Relaxed structures from a DFT study of a vacancy of In in InGaAs2 (P-4m2)

They can include metastable forms and reference structures, such as a clean host or a free molecule. Learned potentials proposed many of the starting structures, and made any amorphous part.

A periodic cell (As128Ga64In63, charge -2, net moment 1 μB), relaxed in DD-r2SCAN (8% exact exchange):
255
Lattice="-16.578 0 11.8196 16.578 0 11.8196 0 16.578 -11.8196" pbc="T T T"
As 0.011 14.494 -10.223
As 2.086 16.514 -7.514
As -2.054 16.567 -7.504
In 0.166 12.434 -6.017
In 0.03 8.326 -5.905
In -4.103 12.433 -5.918
In 4.144 16.335 -5.892
In 0.03 16.54 -5.905
In 8.257 16.54 -5.905
In -4.126 16.576 -5.913
As 4.144 10.705 -4.388
As 4.144 14.149 -4.393
As 0.007 6.235 -4.319
As -4.128 10.362 -4.318
As 0.028 10.404 -4.326
As -8.283 14.508 -4.317
As -4.127 14.504 -4.318
As 0.029 14.463 -4.325
As 8.258 14.463 -4.325
Ga -2.061 6.221 -2.955
Ga 2.086 6.248 -2.961
Ga -6.203 10.361 -2.962
Ga -2.037 10.371 -2.974
Ga 2.134 10.408 -2.988
Ga 6.154 10.408 -2.988
Ga -10.358 14.505 -2.953
Ga -6.202 14.506 -2.962
Ga -2.036 14.496 -2.974
Ga 2.139 14.462 -2.99
Ga 6.149 14.462 -2.99
Ga 10.323 14.496 -2.974
As -2.065 8.296 -1.599
As 2.083 8.319 -1.608
As -6.212 12.433 -1.604
As -2.067 12.433 -1.593
As 2.055 12.435 -1.561
As 6.233 12.435 -1.56
As 2.083 16.548 -1.608
As 6.205 16.548 -1.608
As -2.064 16.57 -1.6
As 10.352 16.57 -1.599
In -4.145 4.144 0.001
In 0.009 4.139 0.003
In 4.144 4.133 0.006
In -8.295 8.306 0.005
In -4.139 8.294 -0.005
In 0.013 8.297 -0.009
In 4.144 8.289 -0.004
In 8.274 8.297 -0.01
In -12.434 12.433 0.02
In -8.282 12.433 -0.004
In -4.14 12.433 -0.005
In -0.007 12.433 0.018
In 4.144 12.433 0
In 8.294 12.433 0.018
In 12.428 12.433 -0.005
In -12.434 16.545 0.013
In -8.295 16.561 0.006
In -4.139 16.573 -0.006
In 0.014 16.57 -0.01
In 8.274 16.57 -0.01
In 12.426 16.573 -0.006
As -4.143 2.069 1.593
As 0.011 2.062 1.597
As 4.144 2.056 1.594
As -8.301 6.226 1.596
As -4.148 6.22 1.593
As 0.004 6.218 1.591
As 4.144 6.213 1.595
As 8.283 6.218 1.591
As -12.434 10.369 1.61
As -8.301 10.372 1.596
As -4.146 10.362 1.594
As -0.004 10.356 1.607
As 4.144 10.359 1.602
As 8.291 10.356 1.607
As 12.434 10.362 1.594
As -12.434 14.497 1.611
As -8.302 14.494 1.597
As -4.146 14.505 1.594
As -0.004 14.511 1.607
As 4.144 14.508 1.602
As 8.291 14.511 1.607
As 12.434 14.505 1.594
Ga -6.23 10.377 2.946
Ga -6.23 14.489 2.946
Ga 14.518 14.489 2.946
Ga 2.083 2.025 2.975
Ga -2.065 2.059 2.955
Ga -6.226 6.23 2.955
Ga -2.072 6.215 2.952
Ga 2.074 6.201 2.961
Ga 6.213 6.201 2.961
Ga -10.373 6.263 2.974
Ga -2.079 10.359 2.959
Ga 2.074 10.356 2.962
Ga 6.214 10.356 2.962
Ga 10.366 10.359 2.959
Ga -14.508 10.505 3.01
Ga -10.361 10.505 3.011
Ga -14.507 14.362 3.012
Ga -10.362 14.362 3.012
Ga -2.079 14.508 2.959
Ga 2.074 14.511 2.961
Ga 6.214 14.511 2.961
Ga 10.366 14.508 2.959
As -6.221 4.149 4.312
As -2.07 4.139 4.312
As 2.075 4.12 4.316
As 6.213 4.12 4.316
As -6.236 8.3 4.315
As -2.081 8.284 4.32
As 2.071 8.278 4.322
As 6.217 8.278 4.322
As 10.369 8.284 4.32
As -10.374 8.352 4.304
As -6.265 12.433 4.323
As -2.093 12.433 4.321
As 2.067 12.433 4.322
As 6.22 12.433 4.322
As 10.38 12.433 4.321
As 14.553 12.433 4.323
As -10.376 16.514 4.306
As -6.237 16.567 4.315
As -14.18 12.432 4.482
As -10.689 12.433 4.483
In -8.457 12.434 5.803
In -8.284 0.006 5.912
In -4.145 4.144 5.907
In 0.003 4.128 5.912
In 4.144 4.06 5.918
In 8.284 4.128 5.912
In -12.434 4.227 5.918
In -8.294 4.16 5.912
In -8.32 8.326 5.914
In -4.164 8.291 5.906
In -0.006 8.283 5.912
In 4.144 8.26 5.917
In 8.294 8.282 5.912
In 12.452 8.291 5.906
In -12.434 8.527 5.922
In -4.187 12.434 5.901
In -0.015 12.433 5.909
In 4.144 12.433 5.915
In 8.302 12.433 5.909
In -4.165 16.576 5.906
As 4.144 1.943 7.475
As -12.434 2.121 7.497
As -8.288 2.082 7.504
As -4.139 2.072 7.504
As 0.007 2.053 7.5
As 8.28 2.053 7.5
As 12.426 2.072 7.504
As -8.297 6.235 7.5
As -4.152 6.217 7.504
As -0.002 6.207 7.504
As 4.144 6.167 7.497
As 8.29 6.207 7.504
As 12.439 6.217 7.504
As -12.434 6.345 7.475
As 4.144 10.348 7.501
As -8.318 10.404 7.493
As -4.163 10.362 7.501
As -0.007 10.359 7.502
As 8.295 10.359 7.502
As -4.163 14.504 7.501
As -0.007 14.508 7.502
As 4.144 14.518 7.501
Ga -6.254 10.371 8.846
Ga 2.087 2.041 8.858
Ga 6.201 2.041 8.858
Ga -14.505 2.082 8.866
Ga -10.364 2.082 8.866
Ga -6.214 2.072 8.865
Ga -2.061 2.068 8.864
Ga 10.348 2.068 8.864
Ga 14.501 2.072 8.865
Ga -10.377 6.248 8.858
Ga -6.23 6.221 8.864
Ga -2.076 6.217 8.865
Ga 2.074 6.207 8.866
Ga 6.214 6.206 8.866
Ga 10.364 6.217 8.865
Ga -2.088 10.361 8.857
Ga 2.068 10.362 8.866
Ga 6.219 10.362 8.866
Ga -2.088 14.506 8.857
Ga 2.068 14.505 8.866
As -10.366 0.005 10.222
As -6.218 -0.001 10.225
As -6.222 4.145 10.228
As -2.069 4.144 10.228
As 2.079 4.127 10.218
As 6.209 4.127 10.218
As 10.357 4.144 10.228
As 14.509 4.145 10.228
As -14.499 4.162 10.218
As -10.369 4.162 10.218
As -10.373 8.319 10.211
As -6.226 8.296 10.22
As -2.073 8.29 10.225
As 2.075 8.283 10.222
As 6.212 8.283 10.222
As 10.36 8.29 10.225
As -6.223 12.433 10.226
As -2.079 12.433 10.216
As 2.074 12.433 10.224
As 6.213 12.433 10.224
In 4.144 0 11.816
In -8.3 4.139 11.822
In -4.145 4.144 11.821
In 0.009 4.15 11.822
In 8.278 4.15 11.822
In 4.144 4.155 11.826
In -4.152 8.294 11.814
In 0.004 8.306 11.825
In 4.144 8.322 11.832
In -0.009 12.433 11.816
In 0.004 16.561 11.825
As -8.301 2.062 13.416
As -4.148 2.069 13.413
As 0.004 2.07 13.411
As 4.144 2.076 13.415
As 8.283 2.07 13.411
As -4.143 6.22 13.413
As 0.01 6.226 13.416
As 4.144 6.232 13.413
As 0.011 10.372 13.415
Ga -10.373 2.025 14.795
Ga -6.226 2.059 14.775
Ga -2.072 2.074 14.772
Ga 2.074 2.087 14.78
Ga 6.213 2.087 14.78
Ga 10.359 2.074 14.772
Ga -6.218 6.215 14.772
Ga -2.065 6.23 14.775
Ga 2.082 6.263 14.794
Ga -2.06 10.377 14.765
As -2.081 0.005 16.14
As 2.07 0.011 16.141
As 6.217 0.011 16.141
As 10.369 0.004 16.14
As -6.221 4.139 16.132
As -2.07 4.15 16.132
As 2.075 4.169 16.135
As 6.213 4.169 16.135
As -2.054 8.3 16.135
As 2.084 8.352 16.123
In -0.006 0.006 17.732
In 4.144 0.029 17.737
In -4.145 4.144 17.727
In 0.003 4.16 17.731
As -0.002 2.082 19.323
As -2.072 -0.001 22.045
As 2.076 0.005 22.042

A periodic cell (As128Ga64In63, charge -1, net moment 2 μB), relaxed in HSEsol:
255
Lattice="-16.4762 0 11.735 16.4762 0 11.735 0 16.4762 -11.735" pbc="T T T"
As 0.013 14.413 -10.162
In -0.012 12.37 -5.864
In 4.121 12.366 -5.869
As -0.005 6.177 -4.289
As -4.12 10.305 -4.295
As -0.012 10.307 -4.286
As 4.116 10.302 -4.29
As -8.209 14.432 -4.284
As -4.119 14.401 -4.333
As -0.03 14.432 -4.284
As 4.098 14.422 -4.278
As 8.226 14.412 -4.265
Ga -2.061 6.194 -2.926
Ga 2.06 6.181 -2.936
Ga -6.167 10.334 -2.921
Ga -2.073 10.334 -2.921
Ga 2.052 10.309 -2.936
Ga -10.263 14.43 -2.932
Ga 2.024 14.43 -2.932
Ga 6.158 14.414 -2.923
Ga 10.294 14.411 -2.92
Ga -6.136 14.497 -2.919
Ga -2.102 14.497 -2.919
As 2.058 8.245 -1.584
As -2.062 8.263 -1.578
As -6.154 12.408 -1.586
As -2.085 12.408 -1.586
As 2.038 12.366 -1.578
As 6.164 12.351 -1.575
In 0.009 4.128 0
In -4.12 4.154 0.004
In 4.119 8.238 0
In -8.238 8.258 0.001
In -4.12 8.327 0.007
In -0.001 8.258 0.001
In 8.228 12.347 0
In -12.337 12.357 0
In -8.207 12.388 0
In -0.032 12.388 0
In 4.098 12.357 0
In -4.119 12.596 0.035
As -4.12 14.793 1.501
As -4.12 2.074 1.57
As 0.013 2.063 1.573
As 4.144 2.057 1.579
As -8.245 6.192 1.575
As -4.12 6.234 1.57
As 0.005 6.192 1.575
As 4.125 6.178 1.584
As 8.246 6.157 1.579
As 12.357 10.241 1.57
As -12.351 10.298 1.584
As -8.23 10.319 1.579
As -0.009 10.319 1.579
As 4.112 10.298 1.584
As 8.232 10.283 1.575
As -4.12 10.428 1.558
As -12.332 14.419 1.579
As -8.188 14.441 1.586
As -0.051 14.441 1.586
As 4.093 14.419 1.579
As 8.224 14.413 1.573
As 12.357 14.401 1.57
Ga -2.055 2.063 2.921
Ga 2.075 2.059 2.926
Ga -10.3 6.179 2.937
Ga -6.181 6.199 2.924
Ga -2.058 6.199 2.924
Ga 2.061 6.179 2.937
Ga 6.189 6.171 2.936
Ga -14.415 10.296 2.937
Ga -10.287 10.305 2.936
Ga -6.165 10.332 2.932
Ga -2.074 10.332 2.932
Ga 2.048 10.305 2.936
Ga 6.176 10.296 2.937
Ga 10.295 10.277 2.924
Ga -14.401 14.417 2.926
Ga -10.262 14.429 2.922
Ga 2.022 14.429 2.922
Ga 6.162 14.417 2.926
Ga 10.292 14.413 2.921
Ga 14.422 14.413 2.921
Ga -6.099 14.46 2.92
Ga -2.14 14.46 2.92
As -2.059 0 4.268
As 2.064 0 4.279
As -6.184 4.131 4.265
As -2.055 4.131 4.265
As 2.057 4.115 4.289
As 6.188 4.107 4.286
As -10.294 8.24 4.29
As 2.055 8.24 4.29
As 6.182 8.235 4.29
As 10.303 8.218 4.279
As -6.174 8.258 4.279
As -2.066 8.258 4.279
As 10.292 12.345 4.265
As 14.421 12.345 4.265
As -14.419 12.361 4.289
As -10.289 12.369 4.286
As -6.163 12.387 4.284
As -2.076 12.387 4.284
As 2.049 12.369 4.286
As 6.18 12.361 4.289
In -4.12 4.126 5.838
In 12.357 12.349 5.838
In -4.12 0 5.852
In -0.001 0 5.856
In 4.119 0 5.867
In 8.23 0 5.897
In -8.227 4.106 5.871
In -0.012 4.106 5.871
In 4.121 4.109 5.866
In 8.251 4.108 5.865
In 12.357 4.119 5.88
In -12.358 8.238 5.868
In -8.229 8.235 5.869
In -4.12 8.237 5.869
In -0.01 8.235 5.869
In 4.119 8.238 5.868
In 8.247 8.241 5.869
In 12.357 8.238 5.869
In 16.466 8.241 5.869
In -8.226 12.368 5.865
In -4.12 12.357 5.88
In -0.014 12.368 5.865
In 4.116 12.366 5.866
In 8.249 12.37 5.871
As -4.119 2.074 7.403
As -12.355 6.174 7.445
As -8.227 6.169 7.449
As -4.12 6.171 7.441
As -0.012 6.169 7.449
As 4.116 6.174 7.445
As 8.242 6.177 7.446
As -8.235 10.299 7.446
As -0.005 10.299 7.446
As 4.121 10.302 7.445
As 8.249 10.307 7.449
As -8.208 2.043 7.451
As -0.031 2.043 7.451
As -12.337 2.054 7.457
As 4.098 2.054 7.457
As 8.225 2.064 7.47
As 12.357 2.061 7.467
As 12.357 6.184 7.456
As -4.12 10.292 7.456
As -4.12 14.415 7.468
As 0.012 14.412 7.47
As 4.139 14.422 7.457
Ga -10.263 2.046 8.803
Ga -6.136 1.979 8.816
Ga -2.102 1.978 8.816
Ga 2.024 2.045 8.803
Ga -14.397 2.061 8.812
Ga 6.158 2.061 8.812
Ga 10.294 2.065 8.815
Ga 14.419 2.065 8.815
Ga -6.166 6.142 8.814
Ga -2.073 6.141 8.814
Ga -10.291 6.167 8.799
Ga 2.052 6.167 8.799
Ga 6.177 6.181 8.799
Ga 10.298 6.194 8.809
Ga -10.299 10.295 8.799
Ga -6.179 10.281 8.809
Ga -2.061 10.281 8.809
Ga 2.06 10.295 8.799
Ga 6.185 10.309 8.799
Ga -2.057 14.411 8.815
Ga 2.079 14.414 8.812
As -6.154 4.068 10.15
As -2.085 4.068 10.149
As -10.167 0 10.177
As -5.802 0 10.235
As -2.439 0 10.236
As 1.928 0 10.177
As 6.122 0 10.166
As 10.282 0 10.166
As -14.403 4.125 10.16
As -10.277 4.11 10.156
As 2.038 4.11 10.157
As 6.164 4.125 10.16
As 10.294 4.132 10.162
As 14.42 4.132 10.162
As -10.297 8.231 10.151
As -6.177 8.212 10.157
As -2.062 8.212 10.157
As 2.058 8.231 10.151
As 6.179 8.245 10.151
As 10.299 8.263 10.157
As -6.183 12.344 10.163
As -2.057 12.344 10.162
As 2.073 12.351 10.16
As 6.2 12.366 10.157
In -16.442 0 11.731
In -12.269 0 11.729
In -7.999 0 11.7
In -0.241 0 11.699
In 4.029 0 11.729
In 8.203 0 11.731
In 12.357 0 11.735
In -12.337 4.119 11.735
In -8.207 4.088 11.735
In -0.032 4.088 11.735
In 4.098 4.119 11.735
In 8.228 4.128 11.735
In -4.12 8.149 11.742
In -8.238 8.217 11.736
In -0.001 8.217 11.736
In 4.119 8.238 11.735
In -4.12 12.322 11.739
In 0.009 12.347 11.735
In -4.119 3.878 11.772
As -4.12 1.679 13.234
As -8.187 2.035 13.322
As -0.052 2.034 13.321
As 4.093 2.057 13.314
As 8.224 2.063 13.308
As -4.12 6.047 13.293
As -0.009 6.157 13.314
As 4.112 6.178 13.319
As 0.005 10.283 13.31
Ga -10.261 2.047 14.657
Ga -6.098 2.017 14.654
Ga -2.141 2.017 14.654
Ga 2.022 2.047 14.657
Ga 6.162 2.059 14.661
Ga 10.292 2.063 14.656
Ga -6.165 6.143 14.667
Ga -2.074 6.144 14.667
Ga 2.048 6.171 14.671
Ga -2.058 10.277 14.659
As -10.29 0 16.03
As 2.051 0 16.03
As 6.173 0 16.014
As 10.296 0 16.003
As -6.163 4.089 16.02
As -2.076 4.089 16.019
As 2.049 4.107 16.021
As 6.18 4.115 16.024
As -2.066 8.218 16.014
As 2.055 8.235 16.025
As -6.194 0 16.068
As -2.045 0 16.068
In -4.12 0 17.618
In 0.007 0 17.632
In 4.118 0 17.602
In 8.238 0 17.591
In -0.014 4.108 17.6
In 4.116 4.109 17.601
As 0.012 2.064 19.205
As -2.045 0 21.901
As 2.115 0 21.901

A periodic cell (As128Ga64In63, charge -2, net moment 1 μB), relaxed in HSEsol:
255
Lattice="-16.4762 0 11.735 16.4762 0 11.735 0 16.4762 -11.735" pbc="T T T"
As 0.016 14.403 -10.149
As 2.074 16.409 -7.458
As -2.04 16.465 -7.448
In 0.17 12.357 -5.976
In 0.03 8.276 -5.863
In -4.076 12.357 -5.875
In 0.03 16.438 -5.863
In 8.206 16.438 -5.863
In -4.1 16.474 -5.871
In 4.118 16.221 -5.849
As 4.118 10.684 -4.38
As 4.118 14.024 -4.383
As 0.007 6.198 -4.291
As -4.102 10.299 -4.289
As 0.029 10.343 -4.298
As -8.232 14.419 -4.289
As -4.102 14.415 -4.289
As 0.03 14.371 -4.298
As 8.207 14.371 -4.298
Ga -2.023 10.307 -2.953
Ga 2.127 10.35 -2.974
Ga 6.109 10.35 -2.974
Ga -2.023 14.407 -2.953
Ga 2.13 14.365 -2.976
Ga 6.107 14.365 -2.976
Ga 10.259 14.407 -2.953
Ga -2.048 6.183 -2.934
Ga 2.075 6.213 -2.941
Ga -6.165 10.297 -2.94
Ga -10.295 14.416 -2.932
Ga -6.165 14.417 -2.94
As -2.052 8.246 -1.586
As 2.073 8.275 -1.6
As -6.175 12.357 -1.589
As -2.056 12.357 -1.579
As 2.072 16.44 -1.6
As 6.164 16.44 -1.6
As -6.182 16.474 -1.579
As -2.052 16.468 -1.586
As 10.288 16.468 -1.586
As 2.041 12.358 -1.545
As 6.196 12.358 -1.545
In -4.12 4.119 0.001
In 0.01 4.114 0.002
In 4.118 4.109 0.006
In -4.113 8.243 -0.005
In 0.016 8.248 -0.013
In 4.118 8.24 -0.005
In 8.221 8.248 -0.013
In -8.246 8.256 0.007
In -12.358 12.357 0.021
In -8.232 12.357 -0.003
In -4.116 12.357 -0.004
In -0.008 12.357 0.02
In 4.118 12.357 0.001
In 8.245 12.357 0.02
In 12.353 12.357 -0.004
In -12.358 16.444 0.013
In -16.47 16.458 0.008
In -8.246 16.458 0.008
In -4.113 16.471 -0.005
In 0.016 16.466 -0.013
In 4.118 16.474 -0.006
In 8.221 16.466 -0.013
In 12.35 16.471 -0.005
As 0.012 2.05 1.583
As 4.118 2.044 1.58
As -4.117 2.056 1.579
As -8.251 6.188 1.583
As -4.122 6.182 1.579
As 0.006 6.182 1.575
As 4.118 6.177 1.58
As 8.231 6.182 1.575
As -12.358 10.306 1.598
As -8.255 10.311 1.586
As -4.122 10.299 1.581
As -0.004 10.292 1.594
As 4.118 10.295 1.588
As 8.241 10.292 1.594
As 12.359 10.299 1.581
As -12.358 14.408 1.599
As -8.256 14.403 1.586
As -4.122 14.415 1.581
As -0.004 14.422 1.594
As 4.118 14.419 1.588
As 8.241 14.422 1.594
As 12.359 14.415 1.581
Ga -2.052 2.046 2.934
Ga -6.188 6.192 2.934
Ga -2.059 6.178 2.93
Ga 2.062 6.163 2.939
Ga 6.175 6.163 2.939
Ga -6.194 10.314 2.925
Ga -2.067 10.295 2.939
Ga 2.061 10.292 2.941
Ga 6.176 10.292 2.941
Ga 10.304 10.295 2.939
Ga -6.194 14.4 2.925
Ga -2.067 14.419 2.938
Ga 2.061 14.422 2.941
Ga 6.176 14.422 2.941
Ga 10.304 14.419 2.939
Ga 14.43 14.4 2.925
Ga 2.071 2.011 2.954
Ga -10.31 6.226 2.954
Ga -14.415 10.446 2.995
Ga -10.301 10.446 2.995
Ga -14.414 14.268 2.995
Ga -10.302 14.268 2.995
As -6.183 4.124 4.283
As -2.057 4.114 4.283
As 2.063 4.093 4.287
As 6.174 4.093 4.287
As -6.199 8.249 4.287
As -2.069 8.233 4.292
As 2.058 8.226 4.294
As 6.179 8.226 4.294
As 10.305 8.233 4.292
As -10.312 8.304 4.276
As -6.231 12.357 4.296
As -2.082 12.357 4.293
As 2.054 12.357 4.294
As 6.182 12.357 4.294
As 10.318 12.357 4.293
As 14.468 12.357 4.296
As -10.313 16.409 4.277
As -6.199 16.465 4.287
As -14.068 12.357 4.472
As -10.648 12.357 4.472
In -8.41 12.357 5.759
In -8.233 0.006 5.87
In 4.118 4.029 5.876
In -8.243 4.135 5.869
In -4.12 4.119 5.864
In 0.003 4.102 5.869
In 8.233 4.102 5.869
In -12.358 4.208 5.876
In -4.139 8.24 5.864
In -0.006 8.231 5.87
In 4.118 8.206 5.876
In 8.243 8.231 5.87
In 12.376 8.24 5.864
In -8.27 8.276 5.872
In -12.358 8.49 5.883
In -4.163 12.357 5.86
In -0.015 12.357 5.867
In 4.118 12.357 5.873
In 8.252 12.357 5.867
In -4.139 16.474 5.864
As 4.118 1.92 7.416
As 0.007 2.04 7.444
As 8.229 2.04 7.444
As -12.358 2.113 7.44
As -8.238 2.07 7.447
As -4.113 2.059 7.449
As 12.35 2.059 7.449
As 4.118 6.124 7.44
As -8.247 6.198 7.444
As -4.126 6.178 7.449
As -0.002 6.168 7.447
As 8.239 6.168 7.447
As 12.363 6.178 7.449
As -12.358 6.317 7.416
As -8.269 10.343 7.437
As -4.137 10.299 7.446
As -0.007 10.295 7.446
As 4.118 10.283 7.445
As 8.244 10.295 7.446
As -4.138 14.415 7.446
As -0.007 14.419 7.446
As 4.118 14.43 7.445
Ga 2.075 2.025 8.794
Ga 6.162 2.025 8.794
Ga -14.415 2.071 8.802
Ga -10.301 2.071 8.802
Ga -6.176 2.059 8.803
Ga -2.048 2.055 8.801
Ga 10.284 2.055 8.801
Ga 14.413 2.059 8.803
Ga -10.314 6.213 8.794
Ga -6.192 6.183 8.801
Ga -2.063 6.179 8.803
Ga 2.061 6.167 8.802
Ga 6.176 6.167 8.802
Ga 10.3 6.179 8.803
Ga -6.216 10.307 8.783
Ga -2.075 10.297 8.795
Ga 2.056 10.298 8.803
Ga 6.181 10.298 8.803
Ga -2.075 14.417 8.795
Ga 2.056 14.416 8.803
As -14.41 4.139 10.146
As -10.306 4.139 10.146
As 2.066 4.099 10.146
As 6.17 4.099 10.146
As -6.188 8.246 10.149
As -10.312 8.275 10.135
As -2.065 12.357 10.146
As -10.303 0.006 10.151
As -6.184 4.12 10.158
As -2.056 4.118 10.158
As 10.293 4.118 10.158
As 14.42 4.12 10.158
As -2.058 8.239 10.156
As 2.063 8.232 10.151
As 6.173 8.232 10.151
As 10.295 8.239 10.156
As -6.184 12.357 10.156
As 2.062 12.357 10.154
As 6.174 12.357 10.154
As -2.058 16.474 10.156
In -8.25 4.114 11.737
In -4.12 4.119 11.736
In 0.01 4.124 11.737
In 4.118 4.129 11.741
In 8.227 4.124 11.737
In -4.126 8.243 11.73
In 0.006 8.256 11.742
In 4.118 8.27 11.748
In -0.008 12.357 11.732
As -8.251 2.05 13.318
As -4.122 2.056 13.314
As 0.006 2.055 13.31
As 4.118 2.061 13.315
As 8.231 2.055 13.31
As -4.117 6.182 13.314
As 0.012 6.188 13.318
As 4.118 6.193 13.315
As 0.016 10.31 13.321
Ga -10.31 2.011 14.689
Ga -6.188 2.046 14.669
Ga -2.058 2.06 14.665
Ga 2.062 2.075 14.674
Ga 6.175 2.075 14.674
Ga 10.295 2.06 14.665
Ga -6.181 6.178 14.665
Ga -2.052 6.192 14.669
Ga 2.07 6.226 14.689
Ga -2.046 10.314 14.66
As -2.069 0.005 16.027
As 2.058 0.012 16.028
As 6.179 0.012 16.029
As 10.305 0.005 16.027
As -6.183 4.114 16.018
As -2.057 4.124 16.018
As 2.063 4.144 16.022
As 6.174 4.144 16.022
As -2.04 8.249 16.022
As 2.073 8.304 16.011
In -0.006 0.006 17.605
In 4.118 0.031 17.61
In -4.12 4.119 17.599
In 0.003 4.135 17.604
As -0.002 2.07 19.182
As 2.063 0.006 21.886
